Relaxed structures from a DFT study of SiHOC(CH3)(CHC(CH3)(O)) adsorbed on Co/Si-terminated CoSi2(110)

They can include metastable forms and reference structures, such as a clean host or a free molecule. Learned potentials proposed many of the starting structures, and made any amorphous part.

A slab (C5Co30H8O2Si61), relaxed in rev-vdW-DF2 with the first 54 atoms held:
106
Lattice="11.3475 0 0 -3.7825 10.6985 0 0 0 25" pbc="T T F"
Co 0 0 6
Si 6.935 0.446 6
Si 9.456 1.337 6
Co 5.043 1.783 6
Si 0.63 2.229 6
Si 3.152 3.12 6
Co -1.261 3.566 6
Si 5.674 4.012 6
Si 8.195 4.904 6
Co 3.783 5.349 6
Si -0.63 5.795 6
Si 1.891 6.687 6
Co -2.522 7.132 6
Si 4.413 7.578 6
Si 6.935 8.47 6
Co 2.522 8.915 6
Si -1.891 9.361 6
Si 0.63 10.253 6
Si 1.261 0.446 7.891
Co 8.195 0.892 7.891
Si 3.783 1.337 7.891
Si 6.304 2.229 7.891
Co 1.891 2.675 7.891
Si 8.826 3.12 7.891
Si 0 4.012 7.891
Co 6.935 4.458 7.891
Si 2.522 4.904 7.891
Si 5.043 5.795 7.891
Co 0.63 6.241 7.891
Si 7.565 6.687 7.891
Si -1.261 7.578 7.891
Co 5.674 8.024 7.891
Si 1.261 8.47 7.891
Si 3.782 9.361 7.891
Co -0.63 9.807 7.891
Si 6.304 10.253 7.891
Co 0 0 9.783
Si 6.935 0.446 9.783
Si 9.456 1.337 9.783
Co 5.043 1.783 9.783
Si 0.63 2.229 9.783
Si 3.152 3.12 9.783
Co -1.261 3.566 9.783
Si 5.674 4.012 9.783
Si 8.195 4.904 9.783
Co 3.783 5.349 9.783
Si -0.63 5.795 9.783
Si 1.891 6.687 9.783
Co -2.522 7.132 9.783
Si 4.413 7.578 9.783
Si 6.935 8.47 9.783
Co 2.522 8.915 9.783
Si -1.891 9.361 9.783
Si 0.63 10.253 9.783
Co 8.213 0.879 11.634
Co 1.896 2.657 11.643
Si 8.808 3.093 11.64
Co 5.646 8.017 11.627
Co -0.619 9.816 11.577
Si 1.259 0.43 11.684
Si 3.804 1.332 11.686
Si 6.323 2.205 11.654
Si 0.02 3.985 11.664
Co 6.964 4.499 11.741
Si 2.512 4.891 11.674
Si 5.031 5.813 11.665
Si -1.287 7.616 11.742
Si 1.258 8.476 11.687
Si 3.771 9.37 11.664
Si 6.325 10.241 11.681
Co 0.589 6.23 11.791
Si 7.59 6.751 11.773
Co 10.057 3.51 13.443
Si 5.603 3.908 13.42
Si 6.978 0.46 13.535
Co 5.072 1.752 13.539
Si 0.588 2.165 13.519
Si 3.144 3.107 13.52
Si -0.781 5.767 13.545
Si 2.051 6.702 13.466
Co 2.535 8.929 13.531
Si 0.633 10.231 13.531
Si 9.499 1.263 13.551
Si 8.209 4.961 13.622
Co 3.854 5.299 13.588
Si 4.454 7.676 13.607
Si 6.764 8.474 13.553
Si -1.706 9.512 13.552
Co -3.733 10.59 13.581
Co -2.573 7.424 13.714
O -0.497 6.113 15.205
Si 4.989 6.016 15.343
C 7.836 5.402 15.54
C -1.455 7.053 15.598
C 8.52 6.753 15.676
O 6.477 5.602 15.93
H 0.038 8.57 15.97
H 7.878 3.379 16.314
H 9.475 4.182 16.279
H 7.93 7.471 16.255
C -0.851 8.134 16.446
C 8.403 4.333 16.471
H 4.314 6.412 16.617
H -1.572 8.932 16.669
H -0.529 7.671 17.395
H 8.269 4.651 17.518

A slab (C5Co30H8O2Si61), relaxed in rev-vdW-DF2 with the first 54 atoms held:
106
Lattice="11.3475 0 0 -3.7825 10.6985 0 0 0 25" pbc="T T F"
Co 0 0 6
Si 6.935 0.446 6
Si 9.456 1.337 6
Co 5.043 1.783 6
Si 0.63 2.229 6
Si 3.152 3.12 6
Co -1.261 3.566 6
Si 5.674 4.012 6
Si 8.195 4.904 6
Co 3.783 5.349 6
Si -0.63 5.795 6
Si 1.891 6.687 6
Co -2.522 7.132 6
Si 4.413 7.578 6
Si 6.935 8.47 6
Co 2.522 8.915 6
Si -1.891 9.361 6
Si 0.63 10.253 6
Si 1.261 0.446 7.891
Co 8.195 0.892 7.891
Si 3.783 1.337 7.891
Si 6.304 2.229 7.891
Co 1.891 2.675 7.891
Si 8.826 3.12 7.891
Si 0 4.012 7.891
Co 6.935 4.458 7.891
Si 2.522 4.904 7.891
Si 5.043 5.795 7.891
Co 0.63 6.241 7.891
Si 7.565 6.687 7.891
Si -1.261 7.578 7.891
Co 5.674 8.024 7.891
Si 1.261 8.47 7.891
Si 3.782 9.361 7.891
Co -0.63 9.807 7.891
Si 6.304 10.253 7.891
Co 0 0 9.783
Si 6.935 0.446 9.783
Si 9.456 1.337 9.783
Co 5.043 1.783 9.783
Si 0.63 2.229 9.783
Si 3.152 3.12 9.783
Co -1.261 3.566 9.783
Si 5.674 4.012 9.783
Si 8.195 4.904 9.783
Co 3.783 5.349 9.783
Si -0.63 5.795 9.783
Si 1.891 6.687 9.783
Co -2.522 7.132 9.783
Si 4.413 7.578 9.783
Si 6.935 8.47 9.783
Co 2.522 8.915 9.783
Si -1.891 9.361 9.783
Si 0.63 10.253 9.783
Si -1.126 7.626 11.416
Co 8.223 0.896 11.597
Si 2.47 4.869 11.607
Co -0.659 9.813 11.64
Si 1.219 0.425 11.707
Si 3.787 1.322 11.683
Si 6.331 2.213 11.688
Co 1.888 2.642 11.675
Si 8.827 3.139 11.69
Si 0.001 4.012 11.691
Co 6.924 4.465 11.744
Si 5.002 5.798 11.733
Co 0.636 6.264 11.693
Si 7.622 6.681 11.674
Si 1.277 8.516 11.689
Si 3.794 9.37 11.723
Si 6.295 10.246 11.672
Co 5.703 8.013 11.778
Co -2.03 7.252 13.291
Si 9.401 1.363 13.545
Co 5.087 1.618 13.536
Si 0.579 2.134 13.523
Co -1.235 3.535 13.544
Si 5.534 3.953 13.488
Si 8.302 5.133 13.54
Co 3.558 5.288 13.459
Si 7.116 0.537 13.609
Si 3.209 3 13.581
Si 1.855 6.87 13.611
Si 4.267 7.565 13.567
Si 7.226 8.238 13.573
Co 2.403 9.126 13.555
Co 7.461 10.585 13.627
Si -0.493 5.646 13.713
Si -1.912 9.495 13.676
Si 0.391 10.204 13.659
O 5.927 4.725 14.933
C 7.072 5.605 15.059
C 6.673 7.146 15.102
C 5.2 7.591 15.334
Si 6.118 10.3 15.325
O 5.257 8.968 15.797
H 7.235 7.558 15.963
H 4.295 5.797 16.18
H 8.042 4.162 16.361
C 7.756 5.226 16.372
C 4.427 6.858 16.423
H 8.667 5.825 16.521
H 9.825 0.418 16.576
H 3.438 7.322 16.555
H 7.076 5.398 17.222
H 4.974 6.938 17.378

A slab (C5Co30H8O2Si61), relaxed in rev-vdW-DF2 with the first 54 atoms held:
106
Lattice="11.3475 0 0 -3.7825 10.6985 0 0 0 25" pbc="T T F"
Co 0 0 6
Si 6.935 0.446 6
Si 9.456 1.337 6
Co 5.043 1.783 6
Si 0.63 2.229 6
Si 3.152 3.12 6
Co -1.261 3.566 6
Si 5.674 4.012 6
Si 8.195 4.904 6
Co 3.783 5.349 6
Si -0.63 5.795 6
Si 1.891 6.687 6
Co -2.522 7.132 6
Si 4.413 7.578 6
Si 6.935 8.47 6
Co 2.522 8.915 6
Si -1.891 9.361 6
Si 0.63 10.253 6
Si 1.261 0.446 7.891
Co 8.195 0.892 7.891
Si 3.783 1.337 7.891
Si 6.304 2.229 7.891
Co 1.891 2.675 7.891
Si 8.826 3.12 7.891
Si 0 4.012 7.891
Co 6.935 4.458 7.891
Si 2.522 4.904 7.891
Si 5.043 5.795 7.891
Co 0.63 6.241 7.891
Si 7.565 6.687 7.891
Si -1.261 7.578 7.891
Co 5.674 8.024 7.891
Si 1.261 8.47 7.891
Si 3.782 9.361 7.891
Co -0.63 9.807 7.891
Si 6.304 10.253 7.891
Co 0 0 9.783
Si 6.935 0.446 9.783
Si 9.456 1.337 9.783
Co 5.043 1.783 9.783
Si 0.63 2.229 9.783
Si 3.152 3.12 9.783
Co -1.261 3.566 9.783
Si 5.674 4.012 9.783
Si 8.195 4.904 9.783
Co 3.783 5.349 9.783
Si -0.63 5.795 9.783
Si 1.891 6.687 9.783
Co -2.522 7.132 9.783
Si 4.413 7.578 9.783
Si 6.935 8.47 9.783
Co 2.522 8.915 9.783
Si -1.891 9.361 9.783
Si 0.63 10.253 9.783
Co 8.218 0.878 11.641
Co 1.913 2.651 11.632
Si 8.82 3.087 11.643
Si 0.059 3.996 11.618
Co 5.633 7.999 11.631
Co -0.617 9.83 11.581
Si 1.262 0.424 11.684
Si 3.821 1.344 11.699
Si 6.321 2.218 11.669
Si 2.491 4.899 11.657
Si 4.998 5.787 11.713
Si 7.57 6.733 11.736
Si -1.306 7.632 11.748
Si 1.256 8.499 11.688
Si 3.768 9.381 11.662
Si 6.325 10.229 11.675
Co 6.946 4.481 11.754
Co 0.569 6.255 11.786
Co -1.16 3.5 13.402
Si 8.374 4.909 13.435
Si 9.552 1.274 13.512
Si 0.662 2.12 13.544
Si 3.138 3.112 13.546
Si 5.615 4.026 13.541
Si 1.984 6.772 13.481
Si 6.762 8.457 13.528
Co 2.532 8.974 13.534
Si 0.63 10.273 13.542
Si 6.97 0.508 13.551
Co 5.074 1.812 13.553
Co 3.694 5.316 13.591
Si -0.733 5.798 13.593
Si 4.423 7.689 13.602
Si -1.689 9.482 13.562
Co -3.721 10.556 13.582
Co -2.603 7.395 13.706
O 6.295 5.01 15.098
C 7.782 5.111 15.268
Si 4.873 6.028 15.28
O -0.69 6.099 15.287
C 8.218 6.529 15.539
C -1.771 6.966 15.578
H 7.848 3.091 16.047
H 7.532 7.137 16.143
H -0.456 8.566 16.188
C 8.183 4.103 16.324
H 9.279 4.094 16.421
C -1.351 8.04 16.544
H 4.879 6.464 16.713
H -2.156 8.77 16.71
H 7.746 4.374 17.301
H -1.101 7.561 17.508

A slab (C5Co30H8O2Si61), relaxed in rev-vdW-DF2 with the first 54 atoms held:
106
Lattice="11.3475 0 0 -3.7825 10.6985 0 0 0 25" pbc="T T F"
Co 0 0 6
Si 6.935 0.446 6
Si 9.456 1.337 6
Co 5.043 1.783 6
Si 0.63 2.229 6
Si 3.152 3.12 6
Co -1.261 3.566 6
Si 5.674 4.012 6
Si 8.195 4.904 6
Co 3.783 5.349 6
Si -0.63 5.795 6
Si 1.891 6.687 6
Co -2.522 7.132 6
Si 4.413 7.578 6
Si 6.935 8.47 6
Co 2.522 8.915 6
Si -1.891 9.361 6
Si 0.63 10.253 6
Si 1.261 0.446 7.891
Co 8.195 0.892 7.891
Si 3.783 1.337 7.891
Si 6.304 2.229 7.891
Co 1.891 2.675 7.891
Si 8.826 3.12 7.891
Si 0 4.012 7.891
Co 6.935 4.458 7.891
Si 2.522 4.904 7.891
Si 5.043 5.795 7.891
Co 0.63 6.241 7.891
Si 7.565 6.687 7.891
Si -1.261 7.578 7.891
Co 5.674 8.024 7.891
Si 1.261 8.47 7.891
Si 3.782 9.361 7.891
Co -0.63 9.807 7.891
Si 6.304 10.253 7.891
Co 0 0 9.783
Si 6.935 0.446 9.783
Si 9.456 1.337 9.783
Co 5.043 1.783 9.783
Si 0.63 2.229 9.783
Si 3.152 3.12 9.783
Co -1.261 3.566 9.783
Si 5.674 4.012 9.783
Si 8.195 4.904 9.783
Co 3.783 5.349 9.783
Si -0.63 5.795 9.783
Si 1.891 6.687 9.783
Co -2.522 7.132 9.783
Si 4.413 7.578 9.783
Si 6.935 8.47 9.783
Co 2.522 8.915 9.783
Si -1.891 9.361 9.783
Si 0.63 10.253 9.783
Si 2.477 4.867 11.63
Co 0.633 6.226 11.636
Co 5.697 8.056 11.59
Si 1.226 8.451 11.626
Co -0.613 9.805 11.604
Si 1.28 0.425 11.684
Si 3.824 1.307 11.699
Si 6.283 2.237 11.712
Co 1.911 2.655 11.653
Si 8.788 3.11 11.665
Si -0.002 3.998 11.681
Si 4.998 5.876 11.676
Si 7.56 6.723 11.677
Si -1.265 7.591 11.687
Si 3.79 9.318 11.67
Si 6.329 10.262 11.7
Co 8.133 0.863 11.793
Co 6.856 4.473 11.771
Si 8.304 4.986 13.405
Si 9.584 1.35 13.452
Si 0.631 2.22 13.515
Si 3.116 3.073 13.518
Co 10.081 3.564 13.526
Co 3.466 5.722 13.524
Co -2.538 7.213 13.53
Co 2.497 8.627 13.474
Si 6.811 0.178 13.58
Co 5.076 1.791 13.608
Si 5.396 4.249 13.568
Si -0.686 5.811 13.573
Si 4.588 7.69 13.587
Si 6.881 8.478 13.561
Si -1.741 9.425 13.591
Si 0.633 10.157 13.554
Co -3.714 10.676 13.572
Si 1.454 6.656 13.851
H 7.316 2.811 14.789
C 6.301 2.684 15.202
O 7.057 0.448 15.259
Si 3.06 4.517 15.373
C 5.705 4.032 15.518
C 6.037 1.369 15.584
H 7.656 4.919 15.955
O 4.443 4.012 16.19
H 6.259 5.994 16.24
C 6.616 4.955 16.308
H 2.018 4.497 16.441
H 0.922 10.614 16.451
C 5.112 0.913 16.666
H 4.295 1.629 16.814
H 6.602 4.644 17.367
H 5.693 0.843 17.603

A slab (C5Co30H8O2Si61), relaxed in rev-vdW-DF2 with the first 54 atoms held:
106
Lattice="11.3475 0 0 -3.7825 10.6985 0 0 0 25" pbc="T T F"
Co 0 0 6
Si 6.935 0.446 6
Si 9.456 1.337 6
Co 5.043 1.783 6
Si 0.63 2.229 6
Si 3.152 3.12 6
Co -1.261 3.566 6
Si 5.674 4.012 6
Si 8.195 4.904 6
Co 3.783 5.349 6
Si -0.63 5.795 6
Si 1.891 6.687 6
Co -2.522 7.132 6
Si 4.413 7.578 6
Si 6.935 8.47 6
Co 2.522 8.915 6
Si -1.891 9.361 6
Si 0.63 10.253 6
Si 1.261 0.446 7.891
Co 8.195 0.892 7.891
Si 3.783 1.337 7.891
Si 6.304 2.229 7.891
Co 1.891 2.675 7.891
Si 8.826 3.12 7.891
Si 0 4.012 7.891
Co 6.935 4.458 7.891
Si 2.522 4.904 7.891
Si 5.043 5.795 7.891
Co 0.63 6.241 7.891
Si 7.565 6.687 7.891
Si -1.261 7.578 7.891
Co 5.674 8.024 7.891
Si 1.261 8.47 7.891
Si 3.782 9.361 7.891
Co -0.63 9.807 7.891
Si 6.304 10.253 7.891
Co 0 0 9.783
Si 6.935 0.446 9.783
Si 9.456 1.337 9.783
Co 5.043 1.783 9.783
Si 0.63 2.229 9.783
Si 3.152 3.12 9.783
Co -1.261 3.566 9.783
Si 5.674 4.012 9.783
Si 8.195 4.904 9.783
Co 3.783 5.349 9.783
Si -0.63 5.795 9.783
Si 1.891 6.687 9.783
Co -2.522 7.132 9.783
Si 4.413 7.578 9.783
Si 6.935 8.47 9.783
Co 2.522 8.915 9.783
Si -1.891 9.361 9.783
Si 0.63 10.253 9.783
Co 8.206 0.895 11.609
Co 1.904 2.696 11.637
Co 6.931 4.448 11.637
Co 5.68 8.019 11.641
Si 3.825 9.383 11.61
Si 1.251 0.48 11.68
Si 3.789 1.365 11.669
Si 6.306 2.23 11.677
Si 8.811 3.118 11.664
Si 0.009 3.999 11.686
Si 2.526 4.919 11.707
Si 5.047 5.792 11.671
Si 7.541 6.659 11.651
Si 1.284 8.464 11.707
Co -0.642 9.813 11.723
Si 6.315 10.249 11.682
Co 0.619 6.255 11.763
Si -1.302 7.564 11.751
Si 0.823 10.334 13.366
Si 9.424 1.283 13.539
Co 5.072 1.835 13.544
Co 10.057 3.475 13.498
Si -0.747 5.699 13.506
Si 4.426 7.551 13.549
Si 6.902 8.488 13.549
Co 2.677 9.039 13.47
Si -1.919 9.31 13.548
Co 7.557 10.697 13.536
Si 6.999 0.561 13.592
Si 0.666 2.224 13.565
Si 3.111 3.061 13.565
Si 5.697 4.055 13.571
Si 8.167 4.853 13.577
Co 3.798 5.366 13.579
Si 1.956 6.824 13.614
Co 8.699 7.101 13.627
O -0.975 8.942 14.933
C -0.409 6.498 15.236
C -1.464 7.614 15.224
C 1.098 6.712 15.432
Si 2.95 4.742 15.469
H -0.739 5.755 15.982
H 1.113 8.816 15.999
O 1.588 5.488 16.054
C 1.489 7.853 16.364
H 8.259 8.432 16.42
C -2.317 7.653 16.484
H 2.585 7.907 16.458
H 3.408 3.919 16.63
H 8.543 6.686 16.668
H -1.662 7.883 17.347
H 1.068 7.668 17.368
